Relaxed structures: R-3m Bi(0001) on R-3c InF3(01-12)

7 cells of Bi(0001) on 4 of InF3(01-12), with [5-4-10] along [01-1-1]; the film is strained by −1.9% and −4.0% in the plane and +4.5% along its normal. The learned potential PET-MAD placed the film on the substrate, for up to three pairs of terminations. DFT then relaxed up to 6 Å on each side of the interface, with the rest of the substrate held and the rest of the film rigid, and the same atoms of each slab alone.

The interface (Bi42F120In40), relaxed in r2SCAN+rVV10:
202
Lattice="0 11.4923 0 -10.1654 -5.7461 0 0 0 44.8" pbc="T T F"
F -8.516 -0.284 6.898
F -3.433 -0.284 6.898
F -8.516 5.462 6.898
F -3.433 5.462 6.898
F -6.616 -2.231 8.069
F -6.616 3.515 8.069
F -1.533 3.515 8.069
F -1.533 9.261 8.069
F -5.899 0.676 8.159
F -0.817 0.676 8.159
F -5.899 6.422 8.159
F -0.817 6.422 8.159
In -7.623 -0.443 8.622
In -2.54 -0.443 8.622
In -7.623 5.303 8.622
In -2.54 5.303 8.622
In -5.114 2.406 8.87
In -0.031 2.406 8.87
In -5.114 8.152 8.87
In -0.031 8.152 8.87
F -8.46 -4.334 9.277
F -9.242 -1.615 9.348
F -4.16 -1.615 9.348
F -8.46 1.412 9.277
F -3.377 1.412 9.277
F -9.242 4.131 9.348
F -4.16 4.131 9.348
F -3.377 7.158 9.277
F -6.916 -0.707 10.589
F -1.833 -0.707 10.589
F -6.916 5.039 10.589
F -1.833 5.039 10.589
F -5.972 2.148 10.713
F -0.889 2.148 10.713
F -5.972 7.894 10.713
F -0.889 7.894 10.713
F -9.293 0.094 11.948
F -4.21 0.094 11.948
F -9.293 5.84 11.948
F -4.21 5.84 11.948
F -8.513 -2.78 11.952
F -8.513 2.967 11.952
F -3.43 2.967 11.952
F -3.43 8.713 11.952
In -7.624 -0.998 12.553
In -2.541 -0.998 12.553
In -5.083 1.875 12.553
In 0 1.875 12.553
In -7.624 4.749 12.553
In -2.541 4.749 12.553
In -5.083 7.622 12.553
In 0 7.622 12.553
F -5.951 -2.078 13.152
F -6.756 0.795 13.152
F -1.673 0.795 13.152
F -5.951 3.668 13.152
F -0.868 3.668 13.152
F -6.756 6.541 13.152
F -1.673 6.541 13.152
F -0.868 9.414 13.152
F -9.36 -4.183 14.445
F -8.43 -1.31 14.445
F -3.347 -1.31 14.445
F -9.36 1.563 14.445
F -4.277 1.563 14.445
F -8.43 4.436 14.445
F -3.347 4.436 14.445
F -4.277 7.309 14.445
F -6.756 -3.416 15.737
F -5.951 -0.542 15.737
F -6.756 2.33 15.737
F -1.673 2.33 15.737
F -5.951 5.204 15.737
F -0.868 5.204 15.737
F -1.673 8.077 15.737
F -0.868 10.95 15.737
In -7.624 -1.623 16.337
In -5.083 1.25 16.337
In 0 1.25 16.337
In -7.624 4.123 16.337
In -2.541 4.123 16.337
In -5.083 6.996 16.337
In 0 6.996 16.337
In -2.541 9.87 16.337
F -9.297 -2.703 16.937
F -8.492 0.17 16.937
F -3.409 0.17 16.937
F -9.297 3.043 16.937
F -4.215 3.043 16.937
F -8.492 5.916 16.937
F -3.409 5.916 16.937
F -4.215 8.789 16.937
F -6.819 -1.935 18.229
F -5.888 0.938 18.229
F -0.806 0.938 18.229
F -6.819 3.811 18.229
F -1.736 3.811 18.229
F -5.888 6.684 18.229
F -0.806 6.684 18.229
F -1.736 9.557 18.229
F -8.492 -4.041 19.522
F -9.297 -1.168 19.522
F -4.215 -1.168 19.522
F -8.492 1.705 19.522
F -3.409 1.705 19.522
F -9.297 4.579 19.522
F -4.215 4.579 19.522
F -3.409 7.451 19.522
In -7.627 -2.252 20.106
In -5.082 0.617 20.144
In -7.626 3.493 20.116
In -2.547 3.491 20.115
In -5.08 6.367 20.091
In 0 6.36 20.128
In -2.541 9.243 20.112
In -10.163 -5.125 20.151
F -5.994 -3.376 20.733
F -6.789 -0.455 20.671
F -1.706 -0.443 20.668
F -5.953 2.418 20.706
F -0.894 2.405 20.721
F -6.729 5.268 20.736
F -1.693 5.285 20.69
F -0.89 8.141 20.717
F -8.524 -2.627 21.946
F -8.419 3.205 22.017
F -3.416 3.219 21.998
F -4.284 6.062 21.987
F -3.403 8.858 21.968
F -9.557 0.271 22.085
F -4.462 0.256 22.095
F -9.51 6.049 22.112
F -0.975 9.695 23.133
F -6.071 -1.898 23.209
F -6.916 1.009 23.193
F -1.832 0.997 23.278
F -1.006 3.857 23.363
F -6.872 6.694 23.42
F -6.048 3.971 23.493
F -1.87 6.686 23.471
In -7.769 -2.948 23.83
In -5.1 5.749 23.829
In -7.729 2.776 23.922
In -2.712 2.763 23.892
In -2.604 8.61 23.852
In -5.345 -0.101 23.999
In -0.198 -0.08 24.021
In -0.153 5.635 24.006
F -8.509 -1.071 24.42
F -9.424 -4.009 24.538
F -3.57 -1.139 24.508
F -9.448 1.714 24.498
F -4.41 1.72 24.482
F -4.316 7.521 24.529
F -8.683 4.525 24.627
F -3.544 4.623 24.571
F -1.622 8.611 25.612
F -7.015 -2.986 25.703
F -6.874 2.254 25.695
F -2.041 2.514 25.789
Bi -6.015 -0.779 27.024
Bi -1.522 -0.102 26.961
Bi -0.322 4.278 27.056
Bi -7.28 6.376 27.239
Bi -4.674 3.372 27.301
Bi -8.983 2.557 27.43
Bi -3.084 7.315 27.481
Bi -9.826 -4.082 28.536
Bi -3.978 0.783 28.618
Bi -8.419 -0.048 28.771
Bi -5.587 8.275 28.86
Bi -2.61 4.786 29.032
Bi -1.234 9.137 29.027
Bi -6.987 4.039 29.158
Bi -7.908 -2.546 31.548
Bi -6.44 1.546 31.534
Bi -2.096 2.374 31.547
Bi -9.368 4.861 31.549
Bi -5.007 5.684 31.54
Bi -0.642 6.492 31.532
Bi -3.556 -1.718 31.556
Bi -5.965 -0.914 33.215
Bi -1.608 -0.093 33.215
Bi -8.869 2.369 33.215
Bi -4.513 3.19 33.215
Bi -0.156 4.011 33.215
Bi -7.417 6.474 33.215
Bi -3.061 7.295 33.215
Bi -9.821 -4.245 35.835
Bi -8.369 -0.14 35.835
Bi -4.012 0.68 35.835
Bi -6.916 3.964 35.835
Bi -2.56 4.785 35.835
Bi -5.464 8.068 35.835
Bi -1.108 8.889 35.835
Bi -7.874 -2.618 37.5
Bi -3.517 -1.797 37.5
Bi -6.422 1.486 37.5
Bi -2.065 2.307 37.5
Bi -9.326 4.77 37.5
Bi -4.97 5.591 37.5
Bi -0.613 6.412 37.5

The strained slab of R-3m Bi(0001) alone (Bi42), relaxed in r2SCAN+rVV10:
42
Lattice="0 11.4923 0 -10.1654 -5.7461 0 0 0 24" pbc="T T F"
Bi -6.21 -1.005 6.882
Bi -1.853 -0.184 6.882
Bi -9.114 2.279 6.882
Bi -4.758 3.1 6.882
Bi -0.401 3.92 6.882
Bi -7.662 6.383 6.882
Bi -3.305 7.204 6.882
Bi -10.073 -4.303 8.552
Bi -8.621 -0.199 8.552
Bi -4.265 0.622 8.552
Bi -7.169 3.906 8.552
Bi -2.813 4.727 8.552
Bi -5.717 8.01 8.552
Bi -1.36 8.831 8.552
Bi -8.112 -2.689 11.175
Bi -3.756 -1.869 11.175
Bi -6.66 1.415 11.175
Bi -2.304 2.236 11.175
Bi -9.565 4.698 11.175
Bi -5.208 5.519 11.175
Bi -0.851 6.34 11.175
Bi -6.165 -1.065 12.832
Bi -1.809 -0.244 12.832
Bi -9.07 2.219 12.832
Bi -4.713 3.039 12.832
Bi -0.357 3.86 12.832
Bi -7.618 6.323 12.832
Bi -3.261 7.144 12.832
Bi -10.021 -4.396 15.453
Bi -8.569 -0.291 15.453
Bi -4.213 0.53 15.453
Bi -7.117 3.813 15.453
Bi -2.76 4.634 15.453
Bi -5.665 7.918 15.453
Bi -1.308 8.739 15.453
Bi -8.075 -2.769 17.118
Bi -3.718 -1.948 17.118
Bi -6.622 1.336 17.118
Bi -2.266 2.157 17.118
Bi -9.527 4.619 17.118
Bi -5.17 5.44 17.118
Bi -0.814 6.261 17.118
